Relaxed surfaces of TiV2GaC2 (P63/mmc)

Miller indices refer to the conventional cell with roughly a = 3.0 Å, c = 17.7 Å. A slab's termination, or an adsorbate's site, needn't be the most stable one. Unless it was free, the lattice is the bulk crystal's, which may come from another functional.

A (0001) slab (4 C, 2 Ga, 2 Ti and 4 V atoms), relaxed in r2SCAN with the first 5 atoms held:
12
Lattice="2.9646 0 0 -1.4823 2.5674 0 0 0 30.3858" pbc="T T F"
Ti 0 0 11.793
C 1.482 0.856 13.111
V 0 1.712 14.15
Ga 0 0 16.235
V 0 1.712 18.32
Ga 0 0 7.344
V 1.482 0.856 9.431
C 0 1.712 10.474
C 1.482 0.856 19.35
Ti 0 0 20.644
C 0 1.712 22.025
V 1.482 0.856 22.965

A (10-10) slab (16 C, 8 Ga, 8 Ti and 16 V atoms), relaxed in r2SCAN:
48
Lattice="2.9646 0 0 0 17.7706 0 0 0 27.5369" pbc="T T F"
Ga 0 4.443 7.584
V 1.482 2.412 8.503
V 1.482 6.474 8.503
C 0 1.224 8.98
C 0 7.661 8.98
Ti 1.482 0.009 9.938
Ti 1.482 8.876 9.938
Ga 1.482 4.443 10.111
C 0 10.261 10.721
C 0 16.395 10.721
V 0 2.331 10.806
V 0 6.554 10.806
C 1.482 1.274 11.637
C 1.482 7.611 11.637
V 1.482 11.175 11.63
V 1.482 15.48 11.63
Ga 0 13.328 12.383
Ti 0 0.01 12.504
Ga 0 4.443 12.533
Ti 0 8.875 12.504
V 1.482 2.357 13.333
V 1.482 6.528 13.333
C 1.482 10.197 13.333
C 1.482 16.458 13.333
C 0 1.312 14.204
C 0 7.573 14.204
V 0 11.243 14.203
V 0 15.413 14.203
Ti 1.482 8.895 15.033
Ga 1.482 13.328 15.004
Ti 1.482 17.76 15.033
Ga 1.482 4.443 15.154
V 0 2.29 15.907
V 0 6.595 15.907
C 0 10.159 15.9
C 0 16.497 15.9
V 1.482 11.216 16.731
V 1.482 15.439 16.731
C 1.482 1.376 16.816
C 1.482 7.509 16.816
Ga 0 13.328 17.426
Ti 0 8.895 17.598
Ti 0 17.761 17.598
C 1.482 10.109 18.556
C 1.482 16.546 18.556
V 0 11.297 19.034
V 0 15.359 19.034
Ga 1.482 13.328 19.953

A (10-11) slab (20 C, 10 Ga, 10 Ti and 20 V atoms), relaxed in r2SCAN with the first 33 atoms held:
60
Lattice="2.9646 0 0 1.4823 17.9551 0 0 0 30.0714" pbc="T T F"
C 2.965 9.61 11.562
Ti 1.482 17.221 11.797
C 1.482 6.877 12.032
Ga 2.965 3.663 12.432
C 2.965 15.793 12.455
V 1.482 10.516 12.557
V 1.482 1.477 12.981
Ti 2.965 8.06 13.067
V 1.482 14.643 13.154
V 1.482 5.604 13.577
C 2.965 0.326 13.679
Ga 2.965 12.457 13.702
C 1.482 9.242 14.103
Ti 2.965 16.854 14.338
C 2.965 6.51 14.573
Ga 1.482 3.296 14.973
C 1.482 15.426 14.996
V 2.965 10.149 15.098
V 2.965 1.11 15.522
Ti 1.482 7.693 15.608
V 2.965 14.275 15.695
V 2.965 5.237 16.118
Ga 1.482 12.09 16.243
C 2.965 17.914 16.22
C 2.965 8.875 16.644
Ti 1.482 16.487 16.879
C 1.482 6.143 17.114
Ga 2.965 2.929 17.514
C 2.965 15.059 17.537
V 1.482 9.782 17.639
V 1.482 0.743 18.063
Ti 2.965 7.326 18.149
V 1.482 13.908 18.236
Ga 2.965 4.356 7.565
V 1.482 2.205 8.19
C 2.965 0.962 8.493
V 1.482 6.241 8.773
Ti 2.965 17.577 9.265
C 2.965 7.345 9.423
C 1.482 16.09 9.843
Ga 1.482 3.991 10.048
V 2.965 1.799 10.462
Ti 1.482 8.41 10.565
V 2.965 15.065 10.621
C 1.482 0.637 11.131
V 2.965 5.974 11.057
Ga 1.482 12.844 11.172
V 1.482 4.913 18.656
Ga 2.965 11.683 18.765
C 1.482 17.64 18.813
C 1.482 8.476 19.177
Ti 2.965 16.145 19.376
C 2.965 5.692 19.68
V 2.965 9.41 20.185
C 1.482 14.825 20.179
V 2.965 13.602 20.528
Ti 1.482 6.949 20.644
Ga 1.482 11.505 21.232
C 2.965 8 21.797
V 1.482 9.097 22.355

A (20-21) slab (32 C, 16 Ga, 16 Ti and 32 V atoms), relaxed in r2SCAN with the first 49 atoms held:
96
Lattice="2.9646 0 0 1.4823 35.6337 0 0 0 28.4203" pbc="T T F"
C 2.965 16.163 11.63
C 1.482 7.239 11.843
Ga 1.482 30.833 11.831
V 2.965 19.829 11.894
V 1.482 10.906 12.108
V 2.965 23.988 12.195
Ti 1.482 35.264 12.151
V 1.482 15.064 12.408
Ga 2.965 4.061 12.471
C 2.965 27.655 12.46
C 1.482 18.731 12.673
Ti 2.965 8.492 12.791
C 2.965 33.887 12.91
Ga 2.965 12.923 13.112
C 1.482 24.963 13.123
V 1.482 1.92 13.175
Ti 2.965 17.354 13.432
V 1.482 28.63 13.388
V 1.482 6.079 13.475
C 1.482 9.746 13.74
V 1.482 32.789 13.689
Ga 2.965 21.786 13.752
C 2.965 0.822 13.953
Ti 2.965 26.217 14.072
C 1.482 15.978 14.19
C 2.965 7.054 14.404
Ga 2.965 30.648 14.392
V 1.482 19.644 14.455
V 2.965 10.721 14.669
Ti 2.965 35.079 14.712
V 1.482 23.803 14.756
Ga 1.482 3.876 15.032
V 2.965 14.879 14.969
C 1.482 27.47 15.02
C 2.965 18.546 15.234
Ti 1.482 8.307 15.352
C 1.482 33.702 15.471
V 2.965 1.735 15.735
Ga 1.482 12.738 15.672
C 2.965 24.778 15.684
V 2.965 28.445 15.949
V 2.965 5.894 16.036
Ti 1.482 17.169 15.992
V 2.965 32.604 16.249
C 2.965 9.561 16.301
Ga 1.482 21.601 16.312
C 1.482 0.637 16.514
Ti 1.482 26.032 16.633
C 2.965 15.793 16.751
Ga 2.965 4.416 7.583
V 1.482 2.304 8.343
V 1.482 6.395 8.64
C 2.965 1.084 8.733
Ga 2.965 22.143 8.839
C 2.965 7.547 9.209
V 1.482 20.037 9.606
Ti 2.965 35.44 9.603
V 1.482 24.115 9.904
C 2.965 18.824 10.013
Ga 1.482 4.226 10.068
Ti 1.482 8.683 10.264
C 1.482 33.993 10.283
C 2.965 25.258 10.479
V 2.965 2.067 10.633
V 2.965 6.279 10.928
Ti 1.482 17.555 10.913
C 2.965 10.031 11.143
V 2.965 33.029 11.133
Ga 1.482 21.96 11.327
C 1.482 0.956 11.39
Ti 1.482 26.39 11.553
Ga 1.482 30.424 16.921
C 1.482 6.766 17
V 2.965 19.396 17.012
V 1.482 10.516 17.217
Ti 1.482 34.89 17.221
V 2.965 23.668 17.311
V 1.482 14.709 17.519
C 2.965 27.252 17.577
Ti 2.965 8.113 17.879
C 1.482 18.417 17.853
Ga 2.965 12.557 18.086
C 2.965 33.639 18.132
C 1.482 24.515 18.279
Ti 2.965 16.969 18.533
V 1.482 28.257 18.516
V 1.482 32.449 18.564
C 1.482 9.246 18.936
Ti 2.965 25.835 19.15
C 1.482 15.697 19.413
Ga 2.965 30.415 19.402
V 2.965 10.395 19.509
V 2.965 14.478 19.81
C 1.482 26.963 20.225
Ga 1.482 12.369 20.575
V 2.965 28.097 20.702
